Relaxed structures: Ag(001) on YTaO4(−111) (M′-fergusonite structure)

The metal film is strained to fit the substrate, and the learned potential PET-MAD placed it. DFT then relaxed the substrate's upper half and the film's two nearest planes, with the rest of the film rigid.

The strained film alone (48 Ag atoms), relaxed in r2SCAN+rVV10:
48
Lattice="-3.605 6.6696 0 -10.2493 -6.6696 0 0 0 28.4217" pbc="T T F"
Ag -7.458 -3.573 16.28
Ag -10.042 -2.883 16.268
Ag -4.05 -1.353 16.267
Ag -6.651 -0.754 16.275
Ag -9.244 -0.142 16.256
Ag -11.875 0.294 16.268
Ag -0.601 1.018 16.267
Ag -3.244 1.373 16.262
Ag -5.823 2.081 16.27
Ag -8.451 2.57 16.262
Ag -2.442 4.148 16.282
Ag -5.016 4.917 16.288
Ag -9.156 -4.629 18.38
Ag -5.747 -2.441 18.394
Ag -8.348 -1.844 18.386
Ag -10.966 -1.316 18.409
Ag -2.319 -0.179 18.42
Ag -4.94 0.341 18.387
Ag -7.533 0.935 18.384
Ag -10.16 1.452 18.402
Ag -1.518 2.589 18.412
Ag -4.131 3.128 18.37
Ag -6.731 3.712 18.398
Ag -3.319 5.925 18.376
Ag -7.45 -3.531 20.55
Ag -10.06 -2.975 20.55
Ag -4.034 -1.308 20.55
Ag -6.643 -0.752 20.55
Ag -9.253 -0.196 20.55
Ag -11.862 0.36 20.55
Ag -0.617 0.916 20.55
Ag -3.227 1.471 20.55
Ag -5.836 2.027 20.55
Ag -8.446 2.583 20.55
Ag -2.42 4.25 20.55
Ag -5.029 4.806 20.55
Ag -9.158 -4.642 22.587
Ag -5.742 -2.419 22.587
Ag -8.351 -1.863 22.587
Ag -10.961 -1.308 22.587
Ag -2.326 -0.196 22.587
Ag -4.935 0.36 22.587
Ag -7.545 0.916 22.587
Ag -10.154 1.471 22.587
Ag -1.519 2.583 22.587
Ag -4.128 3.139 22.587
Ag -6.738 3.695 22.587
Ag -3.321 5.918 22.587

The substrate's slab alone (48 O, 12 Ta and 12 Y atoms), relaxed in r2SCAN+rVV10:
72
Lattice="-3.605 6.6696 0 -10.2493 -6.6696 0 0 0 28.4217" pbc="T T F"
O -11.692 -0.645 5.5
O -4.765 -0.645 5.5
O -9.373 2.156 5.817
O -2.446 2.156 5.817
O -7.869 -0.242 5.918
O -0.942 -0.242 5.918
O -9.894 -4.074 6.27
O -6.572 2.596 6.27
Y -7.794 -4.919 6.638
O -7.524 -2.656 6.606
Ta -13.033 -1.29 6.612
Ta -6.106 -1.29 6.612
Y -4.471 1.751 6.638
O -4.202 4.014 6.606
Y -9.635 -1.751 6.705
Y -2.708 -1.751 6.705
Ta -8.015 1.455 6.784
Ta -1.087 1.455 6.784
O -11.722 -2.226 7.593
O -4.795 -2.226 7.593
O -13.073 0.295 7.666
O -9.763 0.344 7.735
O -6.146 0.295 7.666
O -2.836 0.344 7.735
O -8.089 1.886 8.756
O -1.162 1.886 8.756
O -7.825 -4.577 8.893
O -9.31 -2.197 8.924
O -4.503 2.093 8.893
O -5.988 4.472 8.924
O -6.598 -1.752 9.601
O -3.275 4.917 9.601
Ta -9.772 0.858 9.661
Ta -2.845 0.858 9.661
Y -11.433 -2.648 9.783
Y -4.506 -2.648 9.783
Y -9.631 -6.116 9.878
Y -6.309 0.554 9.878
Ta -7.974 -2.95 10.025
Ta -4.652 3.72 10.025
O -11.125 -0.346 10.116
O -4.198 -0.346 10.116
O -8.427 0.114 10.74
O -1.5 0.114 10.74
O -9.926 2.484 10.773
O -2.999 2.484 10.773
O -9.654 -3.976 10.913
O -6.332 2.693 10.913
O -7.979 -2.432 11.939
O -4.657 4.237 11.939
O -11.604 -2.398 12
O -4.677 -2.397 12.001
O -12.956 0.139 12.072
O -6.029 0.139 12.072
Ta -9.735 -3.55 12.888
Ta -6.413 3.12 12.888
Y -6.346 -3.845 13.032
Ta -11.641 -0.801 13.042
Ta -4.713 -0.801 13.042
Y -8.111 -0.337 12.963
Y -1.183 -0.337 12.963
Y -3.024 2.825 13.032
O -10.221 0.563 13.063
O -3.294 0.563 13.063
O -11.176 -4.689 13.408
O -7.854 1.981 13.408
O -9.878 -1.851 13.746
O -2.951 -1.851 13.746
O -8.373 -4.246 13.852
O -5.051 2.423 13.852
O -12.975 -1.443 14.163
O -6.048 -1.443 14.163

The strained film alone (48 Ag atoms), relaxed in r2SCAN+rVV10:
48
Lattice="-3.605 6.6696 0 -10.2493 -6.6696 0 0 0 28.4217" pbc="T T F"
Ag -7.098 -4.024 16.187
Ag -9.708 -3.468 16.187
Ag -3.682 -1.801 16.187
Ag -6.291 -1.245 16.187
Ag -8.901 -0.689 16.187
Ag -11.511 -0.133 16.187
Ag -0.266 0.422 16.187
Ag -2.875 0.978 16.187
Ag -5.485 1.534 16.187
Ag -8.094 2.09 16.187
Ag -2.068 3.757 16.187
Ag -4.678 4.313 16.187
Ag -8.807 -5.137 18.332
Ag -5.391 -2.914 18.332
Ag -8 -2.358 18.332
Ag -10.61 -1.802 18.332
Ag -1.974 -0.69 18.332
Ag -4.584 -0.135 18.332
Ag -7.193 0.421 18.332
Ag -9.803 0.977 18.332
Ag -1.167 2.089 18.332
Ag -3.777 2.644 18.332
Ag -6.386 3.2 18.332
Ag -2.97 5.423 18.332
Ag -7.098 -4.026 20.514
Ag -9.708 -3.47 20.514
Ag -3.682 -1.802 20.514
Ag -6.291 -1.246 20.514
Ag -8.901 -0.691 20.514
Ag -11.51 -0.135 20.514
Ag -0.265 0.421 20.514
Ag -2.875 0.977 20.514
Ag -5.484 1.533 20.514
Ag -8.094 2.088 20.514
Ag -2.068 3.756 20.514
Ag -4.678 4.312 20.514
Ag -8.807 -5.137 22.552
Ag -5.39 -2.914 22.552
Ag -8 -2.358 22.552
Ag -10.609 -1.802 22.552
Ag -1.974 -0.691 22.552
Ag -4.583 -0.135 22.552
Ag -7.193 0.421 22.552
Ag -9.802 0.977 22.552
Ag -1.167 2.088 22.552
Ag -3.776 2.644 22.552
Ag -6.386 3.2 22.552
Ag -2.969 5.423 22.552
